Relaxed crystal structures

Na2TlSb (Fm-3m), relaxed in r2SCAN+rVV10:
{"group": "Fm-3m", "cell": {"a": 7.477}, "sites": [["Na", "8c", 0.25, 0.25, 0.25], ["Tl", "4a", 0, 0, 0], ["Sb", "4b", 0.5, 0.5, 0.5]]}
